Relaxed surfaces of RhSbSe (P213)

Miller indices refer to the conventional cell with roughly a = 6.2 Å. A slab's termination, or an adsorbate's site, needn't be the most stable one. Unless it was free, the lattice is the bulk crystal's, which may come from another functional.

A (210) slab (16 Rh, 16 Sb and 16 Se atoms), relaxed in r2SCAN+rVV10:
48
Lattice="6.2001 0 0 0 13.8637 0 0 0 24.767" pbc="T T F"
Sb 1.425 0.218 7.141
Sb 2.397 3.875 7.189
Rh 4.724 4.914 7.663
Se 0.792 5.874 7.823
Rh 1.285 11.676 7.799
Se 2.449 9.464 7.867
Se 5.217 11.562 8.437
Se 3.831 0.957 8.522
Rh 1.54 2.058 8.945
Rh 4.645 9.158 9.026
Sb 5.362 3.074 9.233
Sb 3.847 6.653 9.275
Sb 0.855 8.717 9.879
Sb 2.226 12.144 10.061
Rh 1.517 6.214 10.279
Rh 4.599 13.169 10.272
Se 0.704 0.333 10.669
Se 2.237 3.802 10.667
Se 5.396 5.911 11.271
Se 3.951 9.387 11.344
Rh 4.555 3.496 11.677
Rh 1.594 10.371 11.772
Sb 5.43 11.436 12.047
Sb 3.822 1.032 12.059
Sb 0.722 3.127 12.708
Sb 2.33 6.587 12.72
Rh 4.694 7.652 12.995
Rh 1.455 0.663 13.09
Se 0.851 8.636 13.423
Se 2.296 12.112 13.496
Se 5.337 0.357 14.1
Se 3.804 3.826 14.098
Rh 1.499 4.854 14.495
Rh 4.617 11.808 14.488
Sb 5.326 5.879 14.706
Sb 3.955 9.305 14.888
Sb 2.262 1.085 15.534
Sb 0.747 11.37 15.492
Rh 1.545 8.865 15.741
Rh 4.64 2.101 15.822
Se 0.73 3.203 16.245
Se 2.117 6.461 16.33
Se 5.549 8.559 16.9
Se 3.892 12.149 16.944
Rh 4.385 6.347 16.968
Rh 1.624 13.108 17.104
Sb 5.498 0.284 17.578
Sb 4.525 3.941 17.626
